Relaxed structures: Cmcm ZrSi2(001) on C2/m CuAl(11-2)

6 cells of ZrSi2(001) on 3 of CuAl(11-2), with [100] along [021]; the film is strained by +3.3% and −4.5% in the plane and +0.8% along its normal. The learned potential PET-MAD placed the film on the substrate, for up to three pairs of terminations. DFT then relaxed up to 6 Å on each side of the interface, with the rest of the substrate held and the rest of the film rigid, and the same atoms of each slab alone.

The interface (75 Al, 75 Cu, 84 Si and 42 Zr atoms), relaxed in r2SCAN+rVV10:
276
Lattice="6.3123 8.5358 0 -12.5944 8.5358 0 0 0 38.4" pbc="T T F"
Cu -10.731 9.674 7.08
Cu -4.429 9.674 7.08
Cu 1.873 9.674 7.08
Al -5.045 7.365 7.415
Al 1.257 7.365 7.415
Al -8.84 8.29 7.411
Al -2.538 8.29 7.411
Al 3.765 8.29 7.411
Al -5.035 15.9 7.415
Al -4.593 3.488 7.459
Al 1.709 3.488 7.459
Cu -3.094 5.741 7.516
Cu 3.208 5.741 7.516
Al -4.583 12.024 7.459
Cu -3.084 14.276 7.516
Cu -2.356 2.247 7.791
Cu -8.648 10.783 7.791
Cu -2.346 10.783 7.791
Al -1.01 4.324 7.866
Al -7.302 12.86 7.866
Al -1 12.86 7.866
Al -0.219 1.038 8.212
Al -6.511 9.574 8.212
Al -0.209 9.574 8.212
Cu -7.27 6.806 8.354
Cu -0.968 6.806 8.354
Cu -7.26 15.342 8.354
Cu -5.262 5.389 8.826
Cu 1.04 5.389 8.826
Cu -5.252 13.924 8.826
Cu -3.184 4.082 9.461
Cu -9.476 12.618 9.461
Cu -3.174 12.618 9.461
Al -10.234 10.036 9.55
Al -3.931 10.036 9.55
Al 2.371 10.036 9.55
Al -9.501 6.582 9.819
Al -3.199 6.582 9.819
Al 3.103 6.582 9.819
Cu -8.106 8.677 9.957
Cu -1.804 8.677 9.957
Cu 4.499 8.676 9.957
Al -1.416 2.647 10.119
Al -7.709 11.183 10.119
Al -1.406 11.183 10.119
Cu -7.295 5.143 10.329
Cu -0.993 5.143 10.329
Cu -7.285 13.679 10.329
Al -5.918 7.286 10.378
Al 0.384 7.286 10.378
Al -5.908 15.822 10.378
Al -5.176 3.74 10.781
Al 1.127 3.74 10.781
Al -5.166 12.276 10.781
Cu 0.33 1.224 10.866
Cu -5.962 9.76 10.866
Cu 0.34 9.76 10.866
Cu -10.212 8.35 11.412
Cu -3.909 8.35 11.412
Cu 2.393 8.35 11.412
Cu -8.173 6.975 11.934
Cu -1.871 6.975 11.934
Cu 4.431 6.975 11.934
Al -2.664 4.455 11.962
Al -8.956 12.991 11.962
Al -2.654 12.991 11.962
Al -8.188 9.458 12.351
Al -1.886 9.458 12.351
Al 4.416 9.458 12.351
Cu -0.537 3.048 12.475
Cu -6.829 11.584 12.475
Cu -0.527 11.584 12.475
Al -6.409 5.558 12.638
Al -0.107 5.558 12.638
Al -6.399 14.094 12.638
Cu -5.978 8.068 12.801
Cu 0.324 8.068 12.801
Cu -5.968 16.604 12.801
Al -10.922 10.194 12.924
Al -4.62 10.194 12.924
Al 1.683 10.194 12.924
Cu -4.635 4.144 13.341
Cu 1.668 4.143 13.341
Al -3.852 6.661 13.313
Al 2.45 6.661 13.313
Cu -4.625 12.679 13.341
Al -3.842 15.196 13.313
Cu -2.597 2.769 13.874
Cu -8.918 11.319 13.886
Cu -2.575 11.304 13.892
Cu -0.621 1.332 14.448
Al -7.638 7.329 14.445
Cu -6.834 9.915 14.359
Cu -0.542 9.861 14.438
Al 4.941 7.296 14.495
Al -1.367 7.363 14.474
Al -6.913 12.413 14.839
Al -0.57 3.848 14.892
Al -0.546 12.352 14.888
Cu -5.491 5.964 14.993
Cu 0.778 5.977 15.047
Cu -5.534 14.496 14.955
Al -11.468 8.427 15.137
Al -5.154 8.451 15.219
Cu 1.634 10.931 15.215
Al 1.137 8.412 15.287
Cu -4.617 11.012 15.313
Cu 1.552 2.384 15.41
Al -3.242 4.555 15.477
Al -3.279 13.118 15.458
Al 2.953 4.494 15.564
Al -8.887 9.528 15.613
Al 3.633 9.395 15.651
Cu -9.629 7.017 15.788
Al -2.5 9.621 15.803
Cu -3.327 7.076 15.925
Cu 2.953 6.98 15.965
Cu -7.513 5.715 16.379
Cu -1.27 5.785 16.453
Cu -7.585 14.175 16.476
Cu -5.361 4.191 16.847
Al -6.373 10.459 16.806
Cu -5.576 12.856 16.918
Al -0.328 1.587 17.009
Cu 0.777 4.273 16.967
Al 0.125 10.275 17.05
Cu -3.332 2.577 17.218
Cu -10.531 8.993 17.311
Cu -4.223 9.062 17.393
Al -5.386 15.226 17.381
Al -5.383 6.64 17.563
Al 0.719 6.633 17.742
Al -8.467 7.586 17.847
Cu 2.153 8.764 17.8
Al -1.378 3.818 17.928
Cu -3.338 5.334 17.92
Al 4.41 7.568 17.927
Al -3.924 11.492 17.883
Cu -3.254 13.918 17.874
Cu 2.936 5.305 18.007
Cu -8.394 10.029 17.952
Al -10.341 11.342 18.118
Al -1.128 12.459 18.065
Al -2.243 7.586 18.17
Cu -2.049 10.093 18.215
Cu -6.381 8.662 18.342
Al -7.62 12.339 18.431
Cu -12.377 8.48 18.712
Al -4.557 3.475 19.059
Cu -0.134 8.736 19.053
Si -9.826 6.743 19.947
Si -5.481 12.472 19.901
Zr -1.731 1.401 20.028
Si 1.757 9.685 20.023
Si -2.388 4.247 20.104
Si -0.441 6.751 20.146
Si -3.973 7.04 20.117
Si -7.588 9.703 20.078
Zr 0.537 4.185 20.151
Zr 2.478 7.055 20.23
Zr -4.627 9.747 20.235
Si -11.424 10.059 20.16
Zr -6.897 6.977 20.31
Si 5.337 7.251 20.311
Si -9.294 12.982 20.258
Zr -2.713 12.566 20.362
Si -6.321 4.375 20.461
Si -1.821 9.96 20.459
Zr -9.555 8.784 21.936
Zr -7.411 11.67 21.936
Zr -5.356 14.48 21.908
Zr -4.276 3.123 21.961
Si -1.274 3.208 21.975
Si -5.02 5.798 22.033
Si -8.712 6.075 22.008
Si 0.82 6.057 22.045
Si -2.942 8.543 22.043
Si -12.455 8.66 21.979
Si -6.517 8.934 22.024
Si 2.95 8.954 21.987
Si -10.302 11.452 21.955
Si -4.541 11.727 22.023
Si -8.229 14.323 22.007
Zr -2.146 5.947 22.118
Zr -0.017 8.767 22.063
Si -0.846 11.421 22.118
Si -7.781 9.732 23.844
Si -11.344 10.012 23.842
Si -9.248 12.856 23.843
Zr -1.615 1.303 23.874
Si -2.499 4.001 23.864
Zr 0.491 4.129 23.862
Si -6.095 4.336 23.899
Si -9.912 6.889 23.851
Si -0.396 6.869 23.902
Zr -6.869 6.983 23.863
Zr 2.601 7.001 23.861
Si -4.004 7.16 23.897
Si 1.716 9.733 23.864
Zr -4.759 9.823 23.895
Si -1.902 9.98 23.899
Si -5.685 12.581 23.859
Zr -2.664 12.67 23.876
Si -7.135 15.724 23.854
Zr -4.31 3.112 25.721
Si -1.264 3.214 25.721
Si -5.065 5.775 25.719
Zr -2.206 5.957 25.721
Si -8.613 6.059 25.721
Si 0.84 6.059 25.721
Si -12.414 8.62 25.719
Si -2.961 8.62 25.719
Zr -9.555 8.802 25.721
Zr -0.101 8.802 25.721
Si -6.509 8.904 25.721
Si 2.945 8.904 25.721
Si -10.31 11.466 25.719
Si -0.857 11.466 25.719
Zr -7.451 11.648 25.721
Si -4.405 11.749 25.721
Si -8.206 14.311 25.719
Zr -5.347 14.493 25.721
Zr -1.6 1.288 27.546
Zr 0.504 4.133 27.546
Si -6.092 4.312 27.528
Zr -6.845 6.979 27.546
Zr 2.608 6.978 27.546
Si -3.988 7.158 27.528
Zr -4.741 9.824 27.546
Si -11.337 10.003 27.528
Si -1.884 10.003 27.528
Zr -2.637 12.669 27.546
Si -9.233 12.848 27.528
Si -7.129 15.693 27.528
Si -2.587 4.066 27.564
Si -9.936 6.911 27.564
Si -0.483 6.911 27.564
Si -7.832 9.757 27.564
Si 1.621 9.756 27.564
Si -5.728 12.602 27.564
Si -1.317 3.255 29.386
Si -5.061 5.771 29.426
Si -8.666 6.1 29.386
Si 0.788 6.1 29.386
Si -12.411 8.616 29.426
Si -2.957 8.616 29.426
Si -6.562 8.945 29.386
Si 2.892 8.945 29.386
Si -10.307 11.461 29.426
Si -0.853 11.461 29.426
Si -4.458 11.79 29.386
Si -8.203 14.306 29.426
Zr -4.287 3.105 29.477
Zr -2.183 5.95 29.477
Zr -9.532 8.795 29.477
Zr -0.079 8.795 29.477
Zr -7.428 11.64 29.477
Zr -5.324 14.486 29.477
Zr -1.597 1.301 31.136
Zr 0.507 4.146 31.136
Si -6.155 4.349 31.117
Zr -6.842 6.991 31.136
Zr 2.612 6.991 31.136
Si -4.051 7.194 31.117
Zr -4.738 9.837 31.136
Si -11.4 10.04 31.117
Si -1.947 10.04 31.117
Zr -2.634 12.682 31.136
Si -9.296 12.885 31.117
Si -7.192 15.73 31.117
Si -2.301 3.944 31.415
Si -9.65 6.789 31.415
Si -0.196 6.789 31.415
Si -7.546 9.635 31.415
Si 1.908 9.635 31.415
Si -5.442 12.48 31.415

The strained slab of Cmcm ZrSi2(001) alone (84 Si and 42 Zr atoms), relaxed in r2SCAN+rVV10:
126
Lattice="6.3123 8.5358 0 -12.5944 8.5358 0 0 0 25.6" pbc="T T F"
Si -2.281 3.933 7.114
Si -9.63 6.778 7.114
Si -0.177 6.778 7.114
Si -7.526 9.623 7.114
Si 1.927 9.623 7.114
Si -5.422 12.468 7.114
Zr -1.596 1.294 7.336
Zr 0.509 4.14 7.336
Zr -6.841 6.985 7.336
Zr 2.613 6.985 7.336
Zr -4.737 9.83 7.336
Zr -2.633 12.675 7.336
Si -6.132 4.332 7.361
Si -4.028 7.177 7.361
Si -11.377 10.022 7.361
Si -1.923 10.022 7.361
Si -9.273 12.867 7.361
Si -7.169 15.713 7.361
Zr -4.245 3.094 9.039
Zr -2.141 5.94 9.039
Zr -9.49 8.785 9.039
Zr -0.037 8.785 9.039
Zr -7.386 11.63 9.039
Zr -5.282 14.475 9.039
Si -1.262 3.216 9.109
Si -5.047 5.758 9.065
Si -8.611 6.062 9.109
Si 0.842 6.062 9.109
Si -12.397 8.604 9.065
Si -2.943 8.604 9.065
Si -6.507 8.907 9.109
Si 2.946 8.907 9.109
Si -10.293 11.449 9.065
Si -0.839 11.449 9.065
Si -4.403 11.752 9.109
Si -8.188 14.294 9.065
Si -2.505 4.035 10.942
Si -6.079 4.311 10.948
Si -9.855 6.88 10.942
Si -0.401 6.88 10.942
Si -3.975 7.156 10.948
Si -7.751 9.726 10.942
Si 1.703 9.726 10.942
Si -11.324 10.001 10.948
Si -1.871 10.001 10.948
Si -5.647 12.571 10.942
Si -9.22 12.846 10.948
Si -7.116 15.691 10.948
Zr -1.589 1.287 10.958
Zr 0.515 4.132 10.958
Zr -6.834 6.978 10.958
Zr 2.619 6.977 10.958
Zr -4.73 9.823 10.958
Zr -2.626 12.668 10.958
Zr -4.288 3.109 12.802
Si -1.242 3.211 12.802
Si -5.043 5.772 12.801
Zr -2.184 5.954 12.802
Si -8.592 6.056 12.802
Si 0.862 6.056 12.802
Si -12.393 8.618 12.801
Si -2.939 8.618 12.801
Zr -9.533 8.799 12.802
Zr -0.08 8.799 12.802
Si -6.487 8.901 12.802
Si 2.966 8.901 12.802
Si -10.289 11.463 12.801
Si -0.835 11.463 12.801
Zr -7.429 11.645 12.802
Si -4.383 11.747 12.802
Si -8.184 14.308 12.801
Zr -5.325 14.49 12.802
Zr -1.579 1.285 14.628
Si -2.565 4.063 14.645
Zr 0.525 4.13 14.628
Si -6.07 4.309 14.61
Si -9.915 6.908 14.645
Si -0.461 6.908 14.645
Zr -6.824 6.976 14.628
Zr 2.629 6.976 14.628
Si -3.966 7.155 14.61
Si -7.811 9.754 14.645
Zr -4.72 9.821 14.628
Si 1.643 9.754 14.645
Si -11.316 10 14.61
Si -1.862 10 14.61
Si -5.706 12.599 14.645
Zr -2.616 12.666 14.628
Si -9.212 12.845 14.61
Si -7.107 15.69 14.61
Si -1.295 3.252 16.467
Si -5.04 5.768 16.508
Si -8.644 6.097 16.467
Si 0.809 6.097 16.467
Si -12.389 8.613 16.508
Si -2.936 8.613 16.508
Si -6.54 8.942 16.467
Si 2.913 8.942 16.467
Si -10.285 11.458 16.508
Si -0.832 11.458 16.508
Si -4.436 11.787 16.467
Si -8.181 14.303 16.508
Zr -4.265 3.102 16.558
Zr -2.161 5.947 16.558
Zr -9.511 8.792 16.558
Zr -0.057 8.792 16.558
Zr -7.407 11.637 16.558
Zr -5.302 14.483 16.558
Zr -1.575 1.298 18.218
Zr 0.529 4.143 18.218
Si -6.134 4.346 18.199
Zr -6.821 6.989 18.218
Zr 2.633 6.988 18.218
Si -4.03 7.191 18.199
Zr -4.716 9.834 18.218
Si -11.379 10.037 18.199
Si -1.926 10.037 18.199
Zr -2.612 12.679 18.218
Si -9.275 12.882 18.199
Si -7.171 15.727 18.199
Si -2.279 3.941 18.497
Si -9.628 6.787 18.497
Si -0.175 6.786 18.497
Si -7.524 9.632 18.497
Si 1.929 9.632 18.497
Si -5.42 12.477 18.497

The interface (75 Al, 75 Cu, 84 Si and 42 Zr atoms), relaxed in r2SCAN+rVV10:
276
Lattice="6.3123 8.5358 0 -12.5944 8.5358 0 0 0 38.4" pbc="T T F"
Al -8.875 8.333 7.136
Al -2.573 8.333 7.136
Al 3.729 8.333 7.136
Cu -3.103 5.82 7.25
Cu 3.199 5.82 7.25
Al -5.025 7.46 7.337
Al 1.278 7.46 7.337
Cu -3.093 14.355 7.25
Al -5.015 15.995 7.337
Al 1.531 3.224 7.544
Al -4.761 11.76 7.544
Al 1.541 11.76 7.544
Cu -2.444 2.219 7.643
Al -1.036 4.297 7.634
Cu -8.736 10.755 7.643
Cu -2.434 10.755 7.643
Al -7.329 12.833 7.634
Al -1.026 12.833 7.634
Al -0.26 1.057 7.944
Al -6.552 9.593 7.944
Al -0.25 9.593 7.944
Cu -7.28 6.798 8.109
Cu -0.977 6.798 8.109
Cu -7.27 15.334 8.109
Cu -5.269 5.372 8.601
Cu 1.033 5.372 8.601
Cu -5.259 13.908 8.601
Al -10.373 9.632 9.075
Al -4.071 9.632 9.075
Al 2.231 9.631 9.075
Cu -3.157 4.152 9.184
Cu -9.449 12.688 9.184
Cu -3.147 12.688 9.184
Al -9.514 6.616 9.576
Al -3.212 6.616 9.576
Al 3.09 6.616 9.576
Cu -8.111 8.681 9.718
Cu -1.809 8.681 9.718
Cu 4.493 8.681 9.718
Al -1.483 2.637 9.921
Al -7.775 11.173 9.921
Al -1.473 11.173 9.921
Cu -7.291 5.143 10.106
Cu -0.989 5.143 10.106
Al -5.93 7.294 10.142
Al 0.372 7.294 10.142
Cu -7.281 13.678 10.106
Al -5.92 15.83 10.142
Al -5.153 3.696 10.529
Al 1.15 3.696 10.529
Al -5.142 12.231 10.529
Cu 0.32 1.233 10.627
Cu -5.972 9.769 10.627
Cu 0.33 9.769 10.627
Cu -10.216 8.354 11.208
Cu -3.913 8.354 11.208
Cu 2.389 8.354 11.208
Al -2.677 4.461 11.74
Cu -8.178 6.976 11.697
Cu -1.876 6.976 11.697
Cu 4.426 6.976 11.697
Al -8.969 12.997 11.74
Al -2.667 12.997 11.74
Al -8.188 9.458 12.114
Al -1.886 9.458 12.114
Al 4.416 9.458 12.114
Cu -0.537 3.048 12.237
Cu -6.829 11.584 12.237
Cu -0.527 11.584 12.237
Al -6.409 5.558 12.4
Al -0.107 5.558 12.4
Al -6.399 14.094 12.4
Cu -5.978 8.068 12.563
Cu 0.324 8.068 12.563
Cu -5.968 16.604 12.563
Al -10.922 10.194 12.686
Al -4.62 10.194 12.686
Al 1.683 10.194 12.686
Cu -4.635 4.144 13.103
Cu 1.668 4.143 13.103
Al -3.852 6.661 13.075
Al 2.45 6.661 13.075
Cu -4.625 12.679 13.103
Al -3.842 15.196 13.075
Cu -2.613 2.732 13.646
Cu -8.907 11.327 13.659
Cu -2.594 11.279 13.677
Cu -6.847 9.846 14.139
Cu -0.634 1.331 14.205
Al -7.647 7.344 14.232
Al -1.354 7.395 14.232
Cu -0.565 9.902 14.19
Al 4.94 7.32 14.261
Al -0.54 3.834 14.555
Al -0.577 12.415 14.599
Cu 0.794 6.014 14.73
Al -6.894 12.366 14.651
Cu -5.496 6.027 14.788
Cu -5.539 14.447 14.767
Al -11.489 8.423 14.924
Cu -4.717 10.982 14.971
Cu 1.625 11.002 15.034
Cu 1.613 2.415 15.098
Al -3.29 4.571 15.12
Al 1.06 8.492 15.232
Al 2.951 4.553 15.335
Al -5.128 8.463 15.276
Al -3.323 13.036 15.281
Al -8.948 9.588 15.393
Cu -9.662 6.998 15.57
Cu 2.97 7.03 15.617
Cu -3.252 7.061 15.636
Al 3.638 9.557 15.596
Al -2.567 9.555 15.662
Cu -1.239 5.572 16.059
Cu -7.555 5.667 16.204
Cu -7.549 14.131 16.285
Al -0.249 1.943 16.608
Cu -5.524 4.295 16.635
Al -6.579 10.32 16.561
Cu 0.757 4.244 16.685
Al -0.125 10.563 16.697
Cu -5.421 12.685 16.768
Al -7.904 7.845 17.136
Cu -10.495 8.86 17.088
Cu -4.329 10.252 17.232
Al -5.465 15.245 17.23
Al 0.92 6.599 17.261
Cu -3.408 5.367 17.393
Cu 2.215 8.768 17.493
Al -3.847 2.901 17.587
Al 4.397 7.519 17.591
Cu -3.353 14.022 17.585
Cu 2.98 5.307 17.884
Al -5.662 6.411 17.923
Al -1.688 6.956 17.937
Al -10.542 11.223 17.936
Al -7.707 12.253 17.872
Cu -3.812 8.03 18.018
Cu -8.497 9.923 18.012
Cu -0.061 8.697 18.099
Cu -2.077 10.141 18.128
Al -1.301 12.618 18.132
Cu 0.044 0.248 18.228
Cu -2.042 1.424 18.196
Al -1.253 4.033 18.331
Cu -6.018 9.156 18.799
Al -3.973 12.007 18.813
Cu -8.038 6.452 19.125
Cu 3.09 7.399 19.648
Si -6.113 11.409 19.919
Si -3.843 14.277 19.942
Si -2.931 2.792 19.953
Si -0.601 5.821 20.027
Si -7.988 8.627 19.992
Si 1.215 8.57 19.981
Zr 0.512 11.189 20.043
Zr -6.881 14.192 19.977
Zr -3.599 5.575 20.096
Zr -10.795 8.448 20.109
Si 5.178 8.397 20.129
Si 0.884 2.532 20.237
Si -6.398 5.308 20.25
Si 2.876 5.249 20.271
Si -4.388 8.21 20.271
Zr -1.583 8.397 20.349
Si -2.24 11.015 20.322
Zr -8.885 11.296 20.331
Si -3.996 3.623 21.917
Zr -1.001 3.746 21.871
Zr 3.227 9.442 21.909
Zr -6.223 9.47 21.924
Si -7.052 12.251 21.945
Zr -4.124 12.319 21.873
Si -5.024 15.034 21.87
Si -0.16 1.1 21.962
Si 1.865 3.933 22.013
Si -1.85 6.409 21.981
Zr -8.298 6.597 21.955
Zr 1.125 6.626 21.973
Si -5.43 6.78 21.966
Si 4.04 6.77 21.95
Si -9.142 9.305 21.989
Si 0.257 9.352 21.989
Si -3.383 9.64 22.002
Si -1.217 12.47 21.976
Si 0.839 2.531 23.827
Si -2.74 2.833 23.784
Si -6.503 5.389 23.825
Si 2.964 5.402 23.807
Zr -3.649 5.552 23.803
Si -0.623 5.639 23.812
Si -4.408 8.223 23.826
Si 5.061 8.238 23.785
Zr -10.977 8.406 23.79
Zr -1.544 8.408 23.805
Si -7.939 8.509 23.822
Si 1.496 8.531 23.814
Si -2.291 11.081 23.822
Zr -8.869 11.271 23.809
Zr 0.574 11.262 23.817
Si -5.863 11.387 23.794
Zr -6.755 14.124 23.808
Si -3.786 14.221 23.778
Si -0.185 1.087 25.656
Si -3.986 3.649 25.657
Zr -0.94 3.751 25.657
Si 1.919 3.933 25.656
Si -1.882 6.494 25.657
Zr -8.289 6.596 25.657
Zr 1.164 6.596 25.657
Si -5.43 6.778 25.656
Si 4.024 6.778 25.656
Si -9.231 9.339 25.657
Si 0.222 9.339 25.657
Zr -6.185 9.441 25.657
Zr 3.268 9.441 25.657
Si -3.326 9.623 25.656
Si -7.127 12.185 25.657
Zr -4.081 12.287 25.657
Si -1.222 12.468 25.656
Si -5.023 15.03 25.657
Si 0.843 2.55 27.465
Si -2.663 2.797 27.5
Si -6.507 5.396 27.465
Si 2.947 5.395 27.465
Zr -3.649 5.575 27.483
Si -0.559 5.642 27.5
Si -4.403 8.241 27.465
Si 5.051 8.241 27.465
Zr -10.998 8.42 27.483
Zr -1.545 8.42 27.483
Si -7.908 8.487 27.5
Si 1.545 8.487 27.5
Si -2.299 11.086 27.465
Zr -8.894 11.265 27.483
Si -5.804 11.332 27.5
Zr 0.559 11.265 27.483
Zr -6.79 14.11 27.483
Si -3.7 14.178 27.5
Si -3.933 3.608 29.322
Si -1.829 6.453 29.322
Si -9.178 9.298 29.322
Si 0.275 9.298 29.322
Si -7.074 12.144 29.322
Si -4.97 14.989 29.322
Si -0.188 1.092 29.362
Zr -0.963 3.758 29.413
Si 1.916 3.937 29.362
Zr -8.312 6.603 29.413
Zr 1.142 6.603 29.413
Si -5.433 6.782 29.362
Si 4.02 6.782 29.362
Zr -6.208 9.449 29.413
Zr 3.246 9.449 29.413
Si -3.329 9.628 29.362
Zr -4.104 12.294 29.413
Si -1.225 12.473 29.362
Si 0.906 2.514 31.054
Si -6.444 5.359 31.054
Si 3.01 5.359 31.054
Zr -3.653 5.562 31.073
Si -4.339 8.204 31.054
Si 5.114 8.204 31.054
Zr -11.002 8.407 31.073
Zr -1.549 8.407 31.073
Si -2.235 11.049 31.054
Zr -8.898 11.252 31.073
Zr 0.556 11.252 31.073
Zr -6.794 14.098 31.073
Si -2.949 2.918 31.352
Si -0.845 5.764 31.352
Si -8.194 8.609 31.352
Si 1.259 8.609 31.352
Si -6.09 11.454 31.352
Si -3.986 14.299 31.352
